Relaxed structures from a DFT study of Co at the Σ5 (001) twist grain boundary in fcc Rh

They can include metastable forms and reference structures, such as a clean host or a free molecule. Learned potentials proposed many of the starting structures, and made any amorphous part.

A periodic cell (CoRh149, net moment 4.1 μB), relaxed in r2SCAN with the first 20 atoms held:
150
Lattice="6.0093 6.0093 0 -6.0093 6.0093 0 -1.7949 2.9904 29.013" pbc="T T T"
Rh 1.199 3.612 0.053
Rh 1.199 9.621 0.053
Rh -1.803 6.61 1.849
Rh 4.206 6.611 1.849
Rh 0.623 1.818 2.097
Rh -0.586 4.186 2.097
Rh -4.228 5.393 2.096
Rh 1.781 5.392 2.096
Rh 0.623 7.827 2.097
Rh -3.02 9.035 2.098
Rh 2.989 9.035 2.098
Rh -0.586 10.195 2.097
Rh -1.814 4.178 28.816
Rh -4.18 5.386 28.814
Rh -3.021 7.82 28.818
Rh 2.988 7.82 28.818
Rh -5.389 9.029 28.817
Rh 0.62 9.029 28.817
Rh -1.814 10.187 28.816
Rh -4.18 11.394 28.814
Rh -1.206 2.388 3.915
Rh -2.4 4.818 3.918
Rh 3.61 4.818 3.918
Rh -0.012 6.009 3.918
Rh -3.594 7.203 3.918
Rh 2.415 7.203 3.918
Rh -1.205 8.398 3.915
Rh -0.011 12.018 3.918
Rh 1.204 3.604 3.955
Rh 1.204 9.613 3.955
Rh 0.602 1.79 5.83
Rh -0.607 4.202 5.83
Rh -4.202 5.411 5.835
Rh 1.807 5.41 5.836
Rh -1.801 6.603 5.832
Rh 4.208 6.604 5.831
Rh 0.601 7.798 5.83
Rh -2.995 9.006 5.831
Rh 3.013 9.006 5.83
Rh -0.607 10.212 5.83
Rh -1.193 2.394 7.729
Rh 1.198 3.598 7.736
Rh -2.409 4.793 7.733
Rh 0.002 5.998 7.734
Rh -3.596 7.209 7.734
Rh 2.412 7.208 7.734
Rh -1.191 8.404 7.731
Rh 1.198 9.607 7.736
Rh -2.408 10.803 7.732
Rh 0.002 12.011 7.732
Rh -0.598 4.2 9.637
Rh -4.205 5.399 9.635
Rh 1.807 5.398 9.637
Rh -1.803 6.589 9.63
Rh 4.206 6.593 9.631
Rh -5.4 7.8 9.636
Rh 0.614 7.798 9.635
Rh -3.01 9.006 9.633
Rh 3.002 9.004 9.636
Rh -0.597 10.215 9.634
Rh -1.201 2.384 11.518
Rh -2.412 4.797 11.549
Rh 0.016 5.992 11.545
Rh -3.606 7.187 11.546
Rh -1.2 8.399 11.503
Rh 1.211 9.612 11.544
Rh 0.015 12.005 11.548
Rh 1.208 3.607 11.551
Rh 2.413 7.177 11.559
Rh -2.409 10.813 11.552
Rh -0.621 4.175 13.367
Rh -1.777 6.615 13.365
Rh 4.239 6.597 13.427
Rh -5.42 7.826 13.363
Rh 0.586 7.816 13.354
Rh -2.983 8.982 13.364
Rh 3.019 8.974 13.369
Rh -0.616 10.177 13.354
Rh -4.204 5.401 13.598
Rh 1.824 5.403 13.625
Rh -1.23 2.387 15.425
Rh -1.198 8.421 15.414
Rh 0.02 4.839 15.65
Rh 1.25 7.191 15.643
Rh -3.618 9.649 15.648
Rh -0.01 10.874 15.631
Rh -2.421 5.994 15.659
Rh -4.787 7.208 15.656
Rh 2.374 9.643 15.652
Co -2.441 12.001 15.667
Rh -1.801 4.195 17.467
Rh -4.217 5.414 17.504
Rh 1.822 5.424 17.501
Rh -0.596 6.634 17.464
Rh -2.989 7.829 17.467
Rh 3.02 7.818 17.457
Rh -5.42 9.019 17.467
Rh 0.584 9.023 17.457
Rh -1.805 10.222 17.459
Rh -0.63 12.636 17.452
Rh -1.203 2.409 19.379
Rh -0.012 4.808 19.379
Rh -2.395 6.018 19.378
Rh -4.807 7.227 19.379
Rh 1.204 7.226 19.377
Rh -1.194 8.411 19.387
Rh -3.6 9.615 19.376
Rh 2.398 9.626 19.39
Rh -0.014 10.823 19.377
Rh -2.395 12.029 19.38
Rh -1.802 4.212 21.277
Rh -4.205 5.41 21.278
Rh 1.803 5.414 21.278
Rh -0.596 6.618 21.281
Rh -3.008 7.808 21.277
Rh 3.006 7.812 21.277
Rh -5.408 9.023 21.278
Rh 0.6 9.023 21.281
Rh -1.808 10.219 21.277
Rh -0.594 12.624 21.281
Rh 0.007 4.811 23.181
Rh -2.401 6.005 23.183
Rh -4.806 7.216 23.181
Rh 1.202 7.219 23.182
Rh -7.214 8.414 23.177
Rh -1.209 8.415 23.178
Rh -3.606 9.615 23.179
Rh 2.407 9.615 23.18
Rh 0.007 10.818 23.182
Rh -2.402 12.015 23.181
Rh -1.791 4.207 25.082
Rh -4.206 5.414 25.083
Rh -0.6 6.609 25.08
Rh -3.002 7.803 25.081
Rh 3.01 7.804 25.079
Rh -5.415 9.011 25.085
Rh 0.595 9.01 25.084
Rh -1.793 10.216 25.081
Rh -4.207 11.425 25.081
Rh -0.599 12.617 25.078
Rh 0 4.817 26.997
Rh -2.388 6.009 26.997
Rh -4.817 7.203 26.996
Rh 1.192 7.203 26.997
Rh -7.205 8.395 26.998
Rh -1.196 8.396 26.997
Rh -3.602 9.611 26.959
Rh 2.408 9.61 26.958
Rh 0 10.826 26.997
Rh -2.388 12.018 26.995

A periodic cell (CoRh149, net moment 4.1 μB), relaxed in r2SCAN with the first 20 atoms held:
150
Lattice="6.0093 6.0093 0 -6.0093 6.0093 0 -1.7949 2.9904 29.013" pbc="T T T"
Rh 1.199 3.612 0.053
Rh 1.199 9.621 0.053
Rh -1.803 6.61 1.849
Rh 4.206 6.611 1.849
Rh 0.623 1.818 2.097
Rh -0.586 4.186 2.097
Rh -4.228 5.393 2.096
Rh 1.781 5.392 2.096
Rh 0.623 7.827 2.097
Rh -3.02 9.035 2.098
Rh 2.989 9.035 2.098
Rh -0.586 10.195 2.097
Rh -1.814 4.178 28.816
Rh -4.18 5.386 28.814
Rh -3.021 7.82 28.818
Rh 2.988 7.82 28.818
Rh -5.389 9.029 28.817
Rh 0.62 9.029 28.817
Rh -1.814 10.187 28.816
Rh -4.18 11.394 28.814
Rh -1.207 2.395 3.915
Rh -2.402 4.825 3.917
Rh 3.609 4.825 3.918
Rh -0.014 6.015 3.918
Rh -3.596 7.21 3.917
Rh 2.413 7.209 3.917
Rh -1.207 8.404 3.915
Rh -0.013 12.024 3.918
Rh 1.202 3.61 3.956
Rh 1.202 9.619 3.956
Rh 0.598 1.802 5.831
Rh -0.611 4.215 5.83
Rh -4.206 5.422 5.835
Rh 1.803 5.423 5.835
Rh -1.805 6.616 5.831
Rh 4.205 6.617 5.83
Rh 0.597 7.811 5.831
Rh -2.999 9.019 5.83
Rh 3.009 9.018 5.829
Rh -0.611 10.225 5.831
Rh -1.199 2.414 7.729
Rh 1.193 3.616 7.736
Rh -2.414 4.811 7.732
Rh -0.003 6.019 7.733
Rh -3.603 7.227 7.733
Rh 2.407 7.227 7.733
Rh -1.201 8.423 7.731
Rh 1.192 9.624 7.737
Rh -2.413 10.824 7.734
Rh -0.002 12.029 7.734
Rh -0.604 4.226 9.637
Rh -4.211 5.423 9.635
Rh 1.796 5.423 9.637
Rh -1.81 6.614 9.629
Rh 4.2 6.619 9.632
Rh -5.407 7.825 9.636
Rh 0.604 7.823 9.633
Rh -3.019 9.031 9.636
Rh 2.994 9.029 9.637
Rh -0.604 10.24 9.635
Rh -1.207 2.425 11.518
Rh -2.418 4.826 11.548
Rh -3.616 7.215 11.541
Rh 2.395 7.211 11.549
Rh -1.208 8.429 11.503
Rh 1.2 9.641 11.548
Rh -2.42 10.839 11.545
Rh 0.008 12.035 11.55
Rh 1.191 3.641 11.561
Rh 0.006 6.018 11.553
Rh -0.638 4.223 13.429
Rh 4.223 6.646 13.367
Rh -1.791 6.654 13.354
Rh 0.578 7.848 13.367
Rh -5.424 7.856 13.372
Rh -2.991 9.014 13.351
Rh 3.014 9.004 13.361
Rh -0.631 10.216 13.365
Rh -4.209 5.416 13.598
Rh 1.78 5.412 13.625
Rh -1.166 2.404 15.424
Rh -1.198 8.388 15.415
Rh -2.383 5.931 15.628
Rh -4.77 7.165 15.648
Rh 1.223 7.16 15.646
Rh -3.646 9.617 15.645
Rh -2.413 11.968 15.647
Co 0.049 4.809 15.668
Rh 2.392 9.599 15.659
Rh 0.028 10.813 15.661
Rh -1.764 4.171 17.453
Rh -4.186 5.385 17.504
Rh 1.793 5.375 17.501
Rh -0.59 6.586 17.458
Rh -2.978 7.785 17.456
Rh 3.027 7.788 17.466
Rh -5.414 8.99 17.458
Rh 0.596 8.979 17.469
Rh -1.799 10.174 17.463
Rh -0.594 12.613 17.467
Rh -1.189 2.38 19.379
Rh 0 4.781 19.38
Rh -2.381 5.987 19.376
Rh -4.792 7.182 19.391
Rh 1.206 7.192 19.378
Rh -1.198 8.397 19.387
Rh -3.598 9.581 19.375
Rh 2.414 9.58 19.377
Rh -0.001 10.792 19.378
Rh -2.384 12.001 19.379
Rh -1.8 4.186 21.276
Rh -4.199 5.391 21.278
Rh 1.812 5.387 21.278
Rh -0.586 6.591 21.281
Rh -2.995 7.785 21.281
Rh 3.013 7.785 21.278
Rh -5.401 8.997 21.276
Rh 0.613 9 21.276
Rh -1.798 10.192 21.276
Rh -0.592 12.597 21.281
Rh 0.013 4.79 23.181
Rh -2.396 5.986 23.183
Rh -4.802 7.2 23.183
Rh 1.21 7.2 23.181
Rh -7.212 8.395 23.177
Rh -1.198 8.394 23.178
Rh -3.597 9.596 23.179
Rh 2.411 9.599 23.178
Rh 0.013 10.799 23.183
Rh -2.396 11.994 23.182
Rh -1.788 4.194 25.081
Rh -4.203 5.402 25.082
Rh -0.595 6.597 25.078
Rh -2.996 7.791 25.082
Rh 3.013 7.79 25.083
Rh -5.411 8.996 25.081
Rh 0.601 8.997 25.083
Rh -1.787 10.202 25.082
Rh -4.202 11.41 25.08
Rh -0.596 12.605 25.08
Rh 0.002 4.81 26.996
Rh -2.386 6.003 26.996
Rh -4.815 7.197 26.996
Rh 1.194 7.196 26.997
Rh -7.202 8.389 26.998
Rh -1.193 8.389 26.997
Rh -3.6 9.604 26.958
Rh 2.409 9.604 26.959
Rh 0.002 10.819 26.998
Rh -2.386 12.012 26.996

A periodic cell (CoRh149, net moment 3.9 μB), relaxed in r2SCAN with the first 20 atoms held:
150
Lattice="6.0093 6.0093 0 -6.0093 6.0093 0 -1.7949 2.9904 29.013" pbc="T T T"
Rh 1.199 3.612 0.053
Rh 1.199 9.621 0.053
Rh -1.803 6.61 1.849
Rh 4.206 6.611 1.849
Rh 0.623 1.818 2.097
Rh -0.586 4.186 2.097
Rh -4.228 5.393 2.096
Rh 1.781 5.392 2.096
Rh 0.623 7.827 2.097
Rh -3.02 9.035 2.098
Rh 2.989 9.035 2.098
Rh -0.586 10.195 2.097
Rh -1.814 4.178 28.816
Rh -4.18 5.386 28.814
Rh -3.021 7.82 28.818
Rh 2.988 7.82 28.818
Rh -5.389 9.029 28.817
Rh 0.62 9.029 28.817
Rh -1.814 10.187 28.816
Rh -4.18 11.394 28.814
Rh -1.202 2.39 3.916
Rh -2.398 4.819 3.919
Rh 3.613 4.821 3.917
Rh -0.01 6.012 3.919
Rh -3.592 7.205 3.915
Rh 2.418 7.205 3.915
Rh -1.203 8.4 3.915
Rh -0.009 12.02 3.918
Rh 1.206 3.607 3.957
Rh 1.206 9.613 3.956
Rh 0.607 1.793 5.831
Rh -0.602 4.207 5.831
Rh -4.197 5.412 5.835
Rh 1.812 5.416 5.837
Rh -1.797 6.608 5.831
Rh 4.215 6.608 5.832
Rh 0.603 7.804 5.832
Rh -2.992 9.012 5.829
Rh 3.018 9.009 5.831
Rh -0.602 10.217 5.83
Rh -1.185 2.401 7.732
Rh 1.207 3.605 7.737
Rh -2.402 4.8 7.733
Rh 0.008 6.008 7.734
Rh -3.59 7.215 7.73
Rh 2.419 7.216 7.733
Rh -1.19 8.412 7.732
Rh 1.203 9.609 7.738
Rh -2.4 10.815 7.734
Rh 0.012 12.015 7.735
Rh -0.587 4.212 9.633
Rh -4.204 5.414 9.629
Rh 1.813 5.405 9.636
Rh -1.792 6.596 9.632
Rh 4.211 6.598 9.63
Rh -5.388 7.812 9.639
Rh 0.623 7.81 9.636
Rh -2.988 9.006 9.624
Rh 3.01 9.017 9.638
Rh -0.589 10.223 9.636
Rh -1.183 2.421 11.51
Rh 2.415 7.196 11.546
Rh -1.192 8.4 11.508
Rh 1.224 9.628 11.547
Rh -2.406 10.819 11.544
Rh 0.028 12.023 11.548
Rh 1.212 3.62 11.557
Rh -2.388 4.805 11.552
Rh 0.022 5.979 11.559
Rh -3.591 7.191 11.555
Co -0.615 4.167 13.348
Rh -1.742 6.599 13.383
Rh 4.24 6.628 13.365
Rh 0.604 7.832 13.355
Rh -5.423 7.86 13.368
Rh -2.971 8.984 13.359
Rh 3.045 9.002 13.362
Rh -0.609 10.197 13.354
Rh -4.193 5.41 13.597
Rh 1.792 5.379 13.588
Rh -1.205 2.418 15.386
Rh -1.209 8.408 15.412
Rh -0.013 4.833 15.589
Rh 1.215 7.192 15.648
Rh -3.647 9.621 15.641
Rh 2.369 9.628 15.646
Rh -2.434 11.991 15.647
Rh -2.443 5.986 15.658
Rh -4.804 7.188 15.656
Rh 0.003 10.837 15.651
Rh -1.809 4.19 17.458
Rh -4.22 5.404 17.509
Rh 1.784 5.402 17.494
Rh -0.616 6.618 17.462
Rh -3.007 7.814 17.47
Rh 3.007 7.811 17.463
Rh -5.441 9.014 17.454
Rh 0.578 9.005 17.467
Rh -1.816 10.197 17.462
Rh -0.619 12.629 17.467
Rh -1.212 2.401 19.378
Rh -0.019 4.801 19.377
Rh -2.404 6.007 19.38
Rh -4.821 7.216 19.38
Rh 1.19 7.212 19.379
Rh -1.211 8.407 19.38
Rh -3.615 9.605 19.378
Rh 2.396 9.602 19.38
Rh -0.022 10.81 19.379
Rh -2.409 12.016 19.376
Rh -1.815 4.202 21.278
Rh -4.215 5.406 21.279
Rh 1.794 5.404 21.282
Rh -0.602 6.606 21.283
Rh -3.012 7.801 21.278
Rh 2.997 7.801 21.278
Rh -5.417 9.014 21.278
Rh 0.593 9.015 21.277
Rh -1.817 10.21 21.277
Rh -0.605 12.614 21.281
Rh 0 4.802 23.183
Rh -2.408 5.999 23.183
Rh -4.813 7.212 23.182
Rh 1.197 7.212 23.183
Rh -7.223 8.407 23.177
Rh -1.212 8.407 23.178
Rh -3.611 9.608 23.18
Rh 2.399 9.61 23.179
Rh 0 10.811 23.182
Rh -2.408 12.007 23.183
Rh -1.796 4.202 25.081
Rh -4.211 5.41 25.082
Rh -0.604 6.605 25.079
Rh -3.005 7.799 25.081
Rh 3.005 7.799 25.081
Rh -5.419 9.005 25.082
Rh 0.591 9.006 25.082
Rh -1.796 10.211 25.082
Rh -4.211 11.419 25.082
Rh -0.604 12.613 25.079
Rh -0.002 4.815 26.997
Rh -2.39 6.007 26.995
Rh -4.82 7.2 26.997
Rh 1.19 7.201 26.997
Rh -7.207 8.393 26.998
Rh -1.197 8.393 26.998
Rh -3.604 9.608 26.958
Rh 2.405 9.608 26.958
Rh -0.002 10.824 26.997
Rh -2.39 12.016 26.995

A periodic cell (CoRh149, net moment 4 μB), relaxed in r2SCAN with the first 20 atoms held:
150
Lattice="6.0093 6.0093 0 -6.0093 6.0093 0 -1.7949 2.9904 29.013" pbc="T T T"
Rh 1.199 3.612 0.053
Rh 1.199 9.621 0.053
Rh -1.803 6.61 1.849
Rh 4.206 6.611 1.849
Rh 0.623 1.818 2.097
Rh -0.586 4.186 2.097
Rh -4.228 5.393 2.096
Rh 1.781 5.392 2.096
Rh 0.623 7.827 2.097
Rh -3.02 9.035 2.098
Rh 2.989 9.035 2.098
Rh -0.586 10.195 2.097
Rh -1.814 4.178 28.816
Rh -4.18 5.386 28.814
Rh -3.021 7.82 28.818
Rh 2.988 7.82 28.818
Rh -5.389 9.029 28.817
Rh 0.62 9.029 28.817
Rh -1.814 10.187 28.816
Rh -4.18 11.394 28.814
Rh -1.203 2.393 3.915
Rh -2.397 4.823 3.917
Rh 3.612 4.823 3.917
Rh -0.009 6.013 3.918
Rh -3.592 7.207 3.917
Rh 2.417 7.208 3.918
Rh -1.203 8.402 3.915
Rh -0.009 12.023 3.918
Rh 1.206 3.607 3.956
Rh 1.206 9.617 3.955
Rh 0.607 1.798 5.831
Rh -0.602 4.211 5.831
Rh -4.199 5.419 5.835
Rh 1.812 5.418 5.836
Rh -1.797 6.612 5.831
Rh 4.213 6.613 5.832
Rh 0.606 7.807 5.83
Rh -2.991 9.014 5.829
Rh 3.018 9.015 5.83
Rh -0.603 10.221 5.83
Rh -1.186 2.41 7.73
Rh 1.207 3.61 7.737
Rh -2.402 4.806 7.732
Rh 0.009 6.013 7.733
Rh -3.59 7.22 7.734
Rh 2.418 7.221 7.733
Rh -1.186 8.417 7.728
Rh 1.203 9.62 7.736
Rh -2.401 10.815 7.732
Rh 0.008 12.024 7.734
Rh -0.587 4.222 9.635
Rh -4.196 5.414 9.635
Rh 1.814 5.417 9.637
Rh -1.793 6.611 9.63
Rh 4.215 6.609 9.628
Rh -5.387 7.815 9.635
Rh 0.619 7.815 9.637
Rh -2.998 9.022 9.637
Rh 3.006 9.022 9.634
Rh -0.589 10.228 9.636
Rh -1.189 2.41 11.503
Rh 1.221 3.625 11.547
Rh -2.398 4.821 11.541
Rh -3.593 7.203 11.549
Rh -1.184 8.418 11.518
Rh -2.403 10.828 11.549
Rh 0.023 12.024 11.546
Rh 0.033 6.023 11.559
Rh 2.409 7.205 11.552
Rh 1.218 9.634 11.551
Rh -0.603 4.196 13.354
Rh -1.763 6.628 13.371
Rh 4.237 6.635 13.365
Rh -5.412 7.845 13.366
Rh 0.614 7.851 13.427
Rh -2.971 8.998 13.364
Rh 3.047 9.002 13.353
Rh -0.613 10.21 13.362
Rh -4.198 5.412 13.599
Rh 1.806 5.433 13.626
Rh -1.213 2.395 15.415
Rh -1.19 8.373 15.425
Rh 0.015 4.84 15.649
Rh -3.642 9.62 15.648
Rh 2.34 9.589 15.631
Rh -2.439 11.992 15.647
Rh -2.435 5.964 15.65
Rh -4.798 7.178 15.656
Co 1.218 7.155 15.662
Rh -0.001 10.821 15.661
Rh -1.818 4.174 17.457
Rh -4.217 5.384 17.504
Rh 1.785 5.414 17.501
Rh -0.611 6.614 17.456
Rh -2.999 7.801 17.467
Rh 2.995 7.795 17.459
Rh -5.434 9.003 17.466
Rh 0.58 8.968 17.455
Rh -1.813 10.188 17.465
Rh -0.62 12.62 17.467
Rh -1.202 2.396 19.387
Rh -0.021 4.796 19.375
Rh -2.419 5.99 19.39
Rh -4.819 7.205 19.38
Rh 1.188 7.205 19.382
Rh -1.211 8.396 19.379
Rh -3.609 9.591 19.378
Rh 2.394 9.588 19.377
Rh -0.022 10.803 19.377
Rh -2.408 12.01 19.376
Rh -1.815 4.193 21.282
Rh -4.211 5.397 21.279
Rh 1.794 5.396 21.278
Rh -0.604 6.598 21.281
Rh -3.014 7.798 21.277
Rh 2.998 7.793 21.277
Rh -5.421 9.005 21.276
Rh 0.593 9.007 21.277
Rh -1.815 10.204 21.279
Rh -0.601 12.603 21.281
Rh 0 4.795 23.183
Rh -2.407 5.994 23.183
Rh -4.813 7.206 23.183
Rh 1.196 7.206 23.181
Rh -7.223 8.399 23.179
Rh -1.213 8.403 23.177
Rh -3.612 9.603 23.178
Rh 2.399 9.603 23.18
Rh 0.003 10.806 23.181
Rh -2.407 12 23.182
Rh -1.796 4.198 25.084
Rh -4.21 5.407 25.082
Rh -0.604 6.602 25.078
Rh -3.005 7.796 25.081
Rh 3.005 7.794 25.079
Rh -5.419 9.001 25.083
Rh 0.592 9.002 25.081
Rh -1.796 10.207 25.085
Rh -4.211 11.415 25.081
Rh -0.604 12.609 25.08
Rh -0.002 4.813 26.997
Rh -2.39 6.005 26.995
Rh -4.82 7.198 26.997
Rh 1.19 7.199 26.996
Rh -7.207 8.391 26.998
Rh -1.197 8.391 26.998
Rh -3.605 9.606 26.959
Rh 2.405 9.606 26.959
Rh -0.002 10.821 26.997
Rh -2.391 12.014 26.996

A slab (CoRh149, net moment 6.6 μB), relaxed in r2SCAN with the first 20 atoms held:
150
Lattice="6.0093 6.0093 0 -6.0093 6.0093 0 0 0 39.71" pbc="T T F"
Rh 0.605 3.029 19.661
Rh -1.831 4.188 19.656
Rh 4.178 4.187 19.656
Rh -4.195 5.39 19.652
Rh 1.814 5.39 19.652
Rh -3.036 7.826 19.664
Rh 2.973 7.825 19.664
Rh 0.605 9.038 19.661
Rh -0.605 6.606 19.913
Rh 5.404 6.606 19.913
Rh -3.582 3.59 21.702
Rh 2.427 3.589 21.702
Rh -1.147 4.804 21.945
Rh -2.357 7.175 21.948
Rh 3.652 7.175 21.948
Rh -1.147 10.813 21.945
Rh 0.012 2.368 21.956
Rh -4.791 6.016 21.954
Rh 1.218 6.016 21.954
Rh 0.012 8.377 21.956
Rh 1.178 1.206 6.5
Rh -1.211 2.402 6.5
Rh 2.38 3.639 6.513
Rh 0.025 4.82 6.513
Rh -2.407 6.021 6.5
Rh 3.562 5.995 6.513
Rh 1.206 7.174 6.513
Rh -1.211 8.412 6.502
Rh 2.408 9.608 6.5
Rh -0.015 10.803 6.5
Rh 0.602 3.023 8.322
Rh -1.807 4.21 8.315
Rh 4.177 4.215 8.323
Rh -4.216 5.407 8.315
Co 1.794 5.407 8.287
Rh -0.591 6.6 8.323
Rh 5.394 6.604 8.315
Rh -3.019 7.816 8.315
Rh 2.985 7.791 8.323
Rh 0.597 9.008 8.315
Rh 1.19 1.201 10.22
Rh -1.211 2.402 10.219
Rh 2.39 3.616 10.209
Rh 0.002 4.808 10.211
Rh -2.411 6.01 10.221
Rh 3.584 6.006 10.211
Rh 1.196 7.197 10.211
Rh -1.211 8.412 10.22
Rh 2.396 9.612 10.219
Rh -0.012 10.814 10.221
Rh 0.59 3.005 12.124
Rh -1.811 4.204 12.125
Rh 4.196 4.205 12.124
Rh -4.216 5.408 12.125
Rh 1.793 5.408 12.124
Rh -0.609 6.609 12.129
Rh 5.398 6.611 12.129
Rh -3.013 7.81 12.124
Rh 2.996 7.809 12.124
Rh 0.589 9.013 12.125
Rh 1.188 1.204 14.021
Rh -1.217 2.402 14.027
Rh 2.393 3.604 14.019
Rh -0.004 4.808 14.023
Rh -2.416 6.007 14.021
Rh 3.596 6.001 14.023
Rh 1.193 7.217 14.022
Rh -1.217 8.412 14.027
Rh 2.399 9.617 14.018
Rh -0.002 10.811 14.021
Rh 0.582 3.001 15.922
Rh -1.805 4.208 15.922
Rh 4.205 4.206 15.922
Rh -4.218 5.415 15.923
Rh 1.791 5.415 15.923
Rh -0.612 6.611 15.922
Rh 5.398 6.608 15.922
Rh -3.014 7.804 15.924
Rh 2.998 7.804 15.923
Rh 0.584 9.01 15.923
Rh 1.179 1.197 17.841
Rh -1.208 2.39 17.842
Rh 2.391 3.603 17.799
Rh -0.014 4.82 17.836
Rh -2.4 6.013 17.838
Rh 3.61 6.012 17.838
Rh 1.181 7.207 17.84
Rh -1.208 8.399 17.841
Rh 2.393 9.613 17.8
Rh -0.014 10.828 17.837
Rh -0.57 0.582 23.81
Rh -1.785 2.991 23.771
Rh 0.644 4.186 23.772
Rh -2.977 5.379 23.771
Rh 3.033 5.38 23.771
Rh -0.57 6.592 23.81
Rh -4.171 7.808 23.774
Rh 1.838 7.809 23.774
Rh -1.785 9.001 23.771
Rh 0.644 10.196 23.772
Rh 0.032 2.395 25.685
Rh -3.574 3.589 25.686
Rh 2.436 3.589 25.686
Rh -1.173 4.783 25.685
Rh -4.769 5.99 25.685
Rh 1.241 5.99 25.685
Rh -2.379 7.196 25.686
Rh 3.63 7.196 25.686
Rh 0.032 8.404 25.685
Rh -1.173 10.792 25.685
Rh -0.57 0.584 27.585
Rh -1.772 2.982 27.581
Rh 0.632 4.195 27.581
Rh -2.968 5.391 27.581
Rh 3.041 5.391 27.582
Rh -0.57 6.593 27.585
Rh -4.181 7.795 27.581
Rh 1.828 7.795 27.581
Rh -1.772 8.991 27.581
Rh 0.632 10.205 27.581
Rh 0.031 2.387 29.493
Rh -3.575 3.589 29.489
Rh 2.435 3.589 29.489
Rh -1.171 4.79 29.493
Rh -4.776 5.992 29.494
Rh 1.234 5.992 29.494
Rh -2.374 7.194 29.494
Rh 3.636 7.194 29.494
Rh 0.031 8.396 29.493
Rh -1.171 10.799 29.493
Rh -0.57 0.584 31.399
Rh -1.772 2.989 31.397
Rh 0.632 4.188 31.397
Rh -2.975 5.391 31.398
Rh 3.034 5.391 31.398
Rh -0.57 6.593 31.399
Rh -4.174 7.795 31.398
Rh 1.835 7.795 31.398
Rh -1.772 8.998 31.397
Rh 0.632 10.198 31.397
Rh 0.031 2.387 33.219
Rh -3.575 3.589 33.22
Rh 2.435 3.589 33.22
Rh -1.171 4.79 33.219
Rh -4.777 5.992 33.219
Rh 1.232 5.992 33.219
Rh -2.372 7.195 33.219
Rh 3.637 7.195 33.219
Rh 0.031 8.396 33.219
Rh -1.171 10.8 33.219
